Relaxed structures: I23 Bi12SiO20(110) on F-43m NdPdBi(110)

1 cell of Bi12SiO20(110) on 2 of NdPdBi(110), with [1-1-1] along [1-1-2]; the film is strained by −4.5% and −4.5% in the plane and +4.4% along its normal. The learned potential PET-MAD placed the film on the substrate, for up to three pairs of terminations. DFT then relaxed up to 6 Å on each side of the interface, with the rest of the substrate held and the rest of the film rigid, and the same atoms of each slab alone.

The interface (56 Bi, 20 Nd, 60 O, 20 Pd and 3 Si atoms), relaxed in r2SCAN+rVV10:
159
Lattice="4.8059 6.7966 0 -4.8059 6.7966 0 0 0 60.48" pbc="T T F"
Bi -2.401 6.816 7.299
Bi 2.405 6.816 7.299
Nd -2.402 3.409 7.381
Nd 2.404 3.409 7.381
Pd 0.005 5.11 7.577
Pd 0.005 11.906 7.577
Bi -0.001 3.364 9.815
Nd 0 6.788 9.76
Pd -2.404 8.506 9.792
Pd 2.402 8.506 9.792
Bi -0.001 10.161 9.815
Nd 0 13.584 9.76
Nd -2.403 3.398 12.241
Nd 2.403 3.398 12.241
Pd 0 5.097 12.241
Bi -2.403 6.797 12.241
Bi 2.403 6.797 12.241
Pd 0 11.894 12.241
Nd 0 0 14.644
Bi 0 3.398 14.644
Nd 0 6.797 14.644
Pd -2.403 8.496 14.644
Pd 2.403 8.496 14.644
Bi 0 10.195 14.644
Nd -2.403 3.398 17.047
Nd 2.403 3.398 17.047
Pd 0 5.097 17.047
Bi -2.403 6.797 17.047
Bi 2.403 6.797 17.047
Pd 0 11.894 17.047
Nd 0 0 19.45
Bi 0 3.398 19.45
Nd 0 6.797 19.45
Pd -2.403 8.496 19.45
Pd 2.403 8.496 19.45
Bi 0 10.195 19.45
Nd -2.403 3.398 21.853
Nd 2.403 3.398 21.853
Pd 0 5.097 21.853
Bi -2.403 6.797 21.853
Bi 2.403 6.797 21.853
Pd 0 11.894 21.853
Nd 0 0 24.256
Bi 0 3.398 24.256
Nd 0 6.797 24.256
Pd -2.403 8.496 24.256
Pd 2.403 8.496 24.256
Bi 0 10.195 24.256
Nd -2.362 3.412 26.601
Nd 2.394 3.437 26.555
Bi -2.442 6.796 26.62
Pd 0.006 11.941 26.634
Pd 0.007 5.143 26.673
Bi 2.44 6.791 26.814
Bi 0.006 9.945 28.772
Pd -2.446 8.523 28.859
Bi 0.16 3.322 29.003
Pd 2.523 8.625 28.984
Nd -0.323 6.652 29.402
Nd 0.08 13.303 29.713
O -2.504 6.492 30.051
Bi -2.212 3.949 30.799
O -0.688 11.879 31.512
O 0.159 7.33 31.571
Bi -0.815 9.69 31.676
O -0.107 0.73 31.894
Bi 0.821 2.609 32.464
O -1.192 3.235 32.706
O 0.986 9.985 32.736
Bi -0.642 6.165 33.119
Bi 0.356 12.699 33.174
O 1.288 4.925 33.303
Bi 2.193 8.277 33.31
O -2.412 7.519 33.466
O -1.547 10.298 34.342
O 0.435 2.132 34.55
Si 2.355 4.836 34.524
O 3.383 6.141 34.503
O 0.351 7.491 34.501
O 2.415 9.007 35.328
Bi -2.458 8.273 35.427
Bi -0.718 3.622 35.723
Bi 0.651 10.608 35.918
O 1.569 4.835 35.956
O -3.721 6.563 36.19
O -1.138 6.314 36.432
Bi 0.748 7.136 36.653
Bi 4.02 6.97 36.99
O -0.148 9.064 37.073
O 0.058 2.454 37.288
O -2.569 3.988 37.402
O -0.532 11.643 37.446
Bi 2.494 3.794 38.169
Bi -2.305 5.92 38.205
O -0.529 4.856 38.936
O 2.251 5.717 38.98
O 0.064 0.44 39.085
O -0.155 7.435 39.319
Bi -0.795 2.74 39.392
Bi 0.743 9.351 39.714
O -1.16 10.137 39.965
O 1.09 3.115 40.177
O -3.328 4.96 40.537
Bi 0.651 5.877 40.482
Bi 4.109 6.044 40.643
Bi -2.538 8.169 40.906
O 2.458 7.516 40.974
O -1.512 3.493 41.785
O 0.428 0.709 41.932
Si -2.418 4.85 41.899
O 0.43 8.997 41.883
O -1.447 6.162 42.007
O -2.348 8.995 42.83
Bi 2.28 8.319 42.906
Bi -0.68 10.449 43.16
Bi 0.649 3.826 43.344
O -3.327 4.792 43.266
O 1.086 6.574 43.63
O 3.649 6.361 43.84
Bi -4.058 7.136 44.089
Bi -0.786 6.97 44.426
O -0.148 2.267 44.509
O 0.058 9.251 44.724
O 2.236 3.988 44.837
O -0.532 4.846 44.882
Bi -2.312 3.794 45.605
Bi 2.501 5.92 45.641
O -2.555 5.717 46.416
O -0.529 11.652 46.372
O 0.064 7.236 46.521
O -0.155 0.638 46.754
Bi -0.795 9.537 46.827
Bi 0.743 2.555 47.15
O -1.177 3.32 47.389
O 1.081 9.913 47.629
Bi -4.114 5.88 47.906
O 1.572 5.142 47.957
Bi -0.685 6.061 48.099
O -2.333 7.522 48.436
Bi 2.256 8.26 48.395
O -1.48 10.356 49.1
O 0.419 2.223 49.265
Si 2.428 4.902 49.327
O 0.382 7.45 49.478
O 3.435 6.194 49.608
Bi -2.564 8.57 50.349
O 2.378 9.059 50.324
O 1.496 4.739 50.643
Bi -0.65 3.695 50.814
O -3.449 6.604 51.118
Bi 0.569 10.485 51.107
Bi 0.82 7.077 51.56
Bi 4.108 7.013 51.665
O -0.845 5.926 51.927
O 0.285 2.215 51.967
O -0.257 8.843 52.042
O -2.493 3.882 52.402
O -0.056 12.007 52.731
Bi -2.692 5.842 53.049

The strained slab of I23 Bi12SiO20(110) alone (36 Bi, 60 O and 3 Si atoms), relaxed in r2SCAN+rVV10:
99
Lattice="4.8059 6.7966 0 -4.8059 6.7966 0 0 0 35.84" pbc="T T F"
Bi -2.629 3.813 6.782
O 0.011 11.25 7.089
O -2.425 5.774 7.419
O -0.204 0.804 7.797
O -0.792 3.713 7.911
O 0.344 7.447 7.855
Bi -0.637 9.446 8.162
Bi 0.873 2.569 8.286
Bi -4.172 5.961 8.72
O 1.407 9.855 8.714
Bi -0.587 5.975 9.001
O 1.551 4.901 9.177
O -2.364 7.397 9.499
Bi 2.312 7.894 9.487
O -1.313 10.249 10.213
O 0.439 2.197 10.361
Si 2.488 4.751 10.492
O 0.483 7.433 10.556
O 3.388 6.094 10.71
Bi -2.485 8.184 11.43
O 2.529 8.932 11.396
Bi -0.629 3.59 11.739
O 1.636 4.513 11.864
Bi 0.745 10.572 11.93
O -3.662 6.532 12.189
O -1.108 6.335 12.426
Bi 0.811 7.09 12.666
Bi 4.083 6.924 13.003
O -0.085 9.017 13.086
O 0.122 2.408 13.301
O -2.506 3.942 13.415
O -0.468 11.596 13.459
Bi 2.558 3.747 14.182
Bi -2.241 5.873 14.218
O -0.465 4.809 14.95
O 2.315 5.67 14.994
O 0.128 0.393 15.098
O -0.091 7.388 15.332
Bi -0.732 2.694 15.405
Bi 0.806 9.305 15.727
O -1.097 10.09 15.979
O 1.154 3.068 16.19
O -3.265 4.914 16.55
Bi 0.714 5.831 16.495
Bi 4.173 5.997 16.656
Bi -2.475 8.123 16.919
O 2.522 7.47 16.987
O -1.449 3.447 17.799
Si -2.354 4.804 17.912
O -4.315 7.46 17.945
O 0.494 8.951 17.896
O -1.383 6.115 18.02
O -2.285 8.948 18.843
Bi 2.344 8.273 18.919
Bi -0.617 10.402 19.173
O -3.263 4.746 19.279
Bi 0.713 3.779 19.358
O 1.15 6.528 19.643
O 3.713 6.315 19.853
Bi -3.995 7.09 20.102
Bi -0.723 6.924 20.439
O -0.085 2.221 20.522
O 0.122 9.205 20.737
O 2.3 3.942 20.851
O -0.468 4.8 20.895
Bi -2.248 3.747 21.618
Bi 2.565 5.873 21.654
O -2.491 5.671 22.429
O -0.465 11.606 22.385
O 0.128 7.19 22.534
O -0.091 0.592 22.768
Bi -0.732 9.49 22.84
Bi 0.806 2.508 23.163
O -1.113 3.274 23.402
O 1.145 9.867 23.642
Bi -4.05 5.834 23.919
O 1.636 5.096 23.971
Bi -0.622 6.015 24.113
O -2.27 7.475 24.449
Bi 2.32 8.214 24.409
O -1.417 10.309 25.113
O 0.483 2.177 25.278
Si 2.492 4.856 25.34
O 0.445 7.404 25.491
O 3.499 6.148 25.621
O 2.442 9.013 26.337
Bi -2.501 8.523 26.362
O 1.56 4.692 26.657
Bi -0.586 3.649 26.827
O -3.386 6.558 27.131
Bi 0.633 10.439 27.12
Bi 0.884 7.03 27.573
Bi 4.171 6.967 27.678
O -0.781 5.88 27.94
O 0.349 2.169 27.98
O -0.194 8.796 28.055
O -2.429 3.836 28.415
O 0.008 11.96 28.744
Bi -2.628 5.795 29.063
